Relaxed surfaces of MnPt3 (Pm-3m)

Miller indices refer to the conventional cell with roughly a = 3.9 Å. A slab's termination, or an adsorbate's site, needn't be the most stable one. Unless it was free, the lattice is the bulk crystal's, which may come from another functional.

A (100) slab (3 Mn and 9 Pt atoms, net moment 14.5 μB), relaxed in r2SCAN with the first 4 atoms held:
12
Lattice="3.9089 0 0 0 3.9089 0 0 0 24.0522" pbc="T T F"
Mn 0 0 11.049
Pt 1.954 1.954 11.049
Pt 1.954 0 13.003
Pt 0 1.954 13.003
Mn 0 0 7.128
Pt 1.954 1.954 7.172
Pt 1.954 0 9.095
Pt 0 1.954 9.095
Pt 1.954 1.954 14.945
Mn 0 0 14.994
Pt 1.954 0 16.85
Pt 0 1.954 16.85

A (221) slab (16 Mn and 48 Pt atoms, net moment 78.4 μB), relaxed in r2SCAN with the first 28 atoms held:
64
Lattice="5.528 0 0 0 16.5839 0 0 0 24.7037" pbc="T T F"
Pt 1.382 4.146 10.397
Pt 4.146 4.146 10.397
Pt 1.382 12.438 10.397
Pt 4.146 12.438 10.397
Mn 0 1.843 11.049
Pt 2.764 1.843 11.049
Pt 0 10.135 11.049
Mn 2.764 10.135 11.049
Pt 1.382 7.831 11.7
Pt 4.146 7.831 11.7
Pt 1.382 16.123 11.7
Pt 4.146 16.123 11.7
Mn 0 5.528 12.352
Pt 2.764 5.528 12.352
Pt 0 13.82 12.352
Mn 2.764 13.82 12.352
Pt 1.382 3.225 13.003
Pt 4.146 3.225 13.003
Pt 1.382 11.517 13.003
Pt 4.146 11.517 13.003
Pt 0 0.921 13.655
Mn 2.764 0.921 13.655
Mn 0 9.213 13.655
Pt 2.764 9.213 13.655
Pt 1.382 6.91 14.306
Pt 4.146 6.91 14.306
Pt 1.382 15.202 14.306
Pt 4.146 15.202 14.306
Mn 2.764 15.591 7.223
Pt 0 15.555 7.297
Pt 1.373 13.307 7.819
Pt 4.155 13.307 7.819
Pt 1.402 4.999 7.884
Pt 4.126 4.999 7.884
Pt 0 2.719 8.436
Mn 2.764 2.741 8.392
Mn 0 11.025 8.384
Pt 2.764 11.035 8.446
Pt 1.388 0.51 9.016
Pt 4.14 0.51 9.016
Pt 1.399 8.805 9.093
Pt 4.129 8.805 9.093
Pt 0 6.515 9.708
Mn 2.764 6.492 9.665
Mn 0 14.738 9.76
Pt 2.764 14.77 9.758
Pt 0 4.578 14.945
Mn 2.764 4.61 14.944
Pt 2.764 12.833 14.996
Mn 0 12.856 15.039
Pt 1.365 10.543 15.61
Pt 4.163 10.543 15.61
Pt 1.376 2.254 15.688
Pt 4.152 2.254 15.688
Mn 0 0.023 16.312
Pt 2.764 0.045 16.268
Pt 0 8.313 16.257
Mn 2.764 8.323 16.32
Pt 1.362 14.349 16.819
Pt 4.166 14.349 16.819
Pt 1.391 6.041 16.884
Pt 4.137 6.041 16.884
Pt 2.764 3.793 17.406
Mn 0 3.757 17.481

A (211) slab (14 Mn and 42 Pt atoms, net moment 67.9 μB), relaxed in r2SCAN:
56
Lattice="5.528 0 0 0 13.5407 0 0 0 25.4505" pbc="T T F"
Mn 2.764 11.341 7.274
Pt 0 11.402 7.272
Pt 1.397 0.072 7.992
Pt 4.131 0.072 7.992
Pt 1.396 6.832 8.07
Pt 4.132 6.832 8.07
Mn 0 9.057 8.632
Pt 2.764 2.247 8.718
Mn 0 2.298 8.675
Pt 2.764 9.047 8.655
Pt 1.371 4.491 9.448
Pt 4.157 4.491 9.448
Pt 1.384 11.249 9.589
Pt 4.144 11.249 9.589
Mn 2.764 0.004 10.321
Mn 2.764 6.76 10.347
Pt 0 6.742 10.359
Pt 0 13.535 10.372
Pt 1.379 2.27 11.109
Pt 4.149 2.27 11.109
Pt 1.381 9.017 11.158
Pt 4.147 9.017 11.158
Mn 0 4.51 11.872
Pt 2.764 4.507 11.9
Mn 0 11.281 11.963
Pt 2.764 11.272 11.958
Pt 1.382 0 12.725
Pt 4.146 0 12.725
Pt 1.382 6.77 12.725
Pt 4.146 6.77 12.725
Pt 0 2.269 13.492
Mn 2.764 2.26 13.487
Pt 0 9.033 13.55
Mn 2.764 9.03 13.579
Pt 1.383 4.523 14.292
Pt 4.145 4.523 14.292
Pt 1.385 11.27 14.341
Pt 4.143 11.27 14.341
Pt 2.764 0.005 15.078
Mn 0 6.781 15.103
Pt 2.764 6.799 15.091
Mn 0 13.536 15.13
Pt 1.38 2.292 15.862
Pt 4.148 2.292 15.862
Pt 1.393 9.05 16.003
Pt 4.135 9.05 16.003
Pt 0 11.293 16.732
Pt 0 4.494 16.795
Mn 2.764 4.484 16.819
Mn 2.764 11.243 16.775
Pt 1.368 6.709 17.38
Pt 4.16 6.709 17.38
Pt 1.367 13.469 17.459
Pt 4.161 13.469 17.459
Pt 2.764 2.139 18.178
Mn 0 2.199 18.177

A (311) slab (9 Mn and 27 Pt atoms, net moment 43.4 μB), relaxed in r2SCAN with the first 16 atoms held:
36
Lattice="5.528 0 0 2.764 9.1671 0 0 0 24.8871" pbc="T T F"
Pt 1.382 3.75 10.676
Pt 4.146 3.75 10.676
Pt 2.764 8.334 10.676
Mn 5.528 8.334 10.676
Pt 1.382 1.25 11.854
Pt 4.146 1.25 11.854
Mn 2.764 5.834 11.854
Pt 5.528 5.834 11.854
Pt 2.764 3.333 13.033
Mn 5.528 3.333 13.033
Pt 4.146 7.917 13.033
Pt 6.91 7.917 13.033
Mn 2.764 0.833 14.211
Pt 5.528 0.833 14.211
Pt 4.146 5.417 14.211
Pt 6.91 5.417 14.211
Pt 2.764 6.702 7.298
Mn 5.528 6.711 7.257
Mn 2.764 4.158 8.292
Pt 5.528 4.239 8.325
Pt 4.171 8.803 8.351
Pt 6.885 8.803 8.351
Pt 2.764 1.685 9.418
Mn 5.528 1.722 9.391
Pt 4.144 6.248 9.55
Pt 6.912 6.248 9.55
Pt 5.528 7.501 15.338
Mn 2.764 7.51 15.379
Pt 1.374 2.897 15.462
Pt 4.154 2.897 15.462
Pt 1.384 0.403 16.496
Pt 4.144 0.403 16.496
Mn 5.528 4.949 16.589
Pt 2.764 4.967 16.564
Pt 4.137 7.029 17.588
Pt 6.919 7.029 17.588
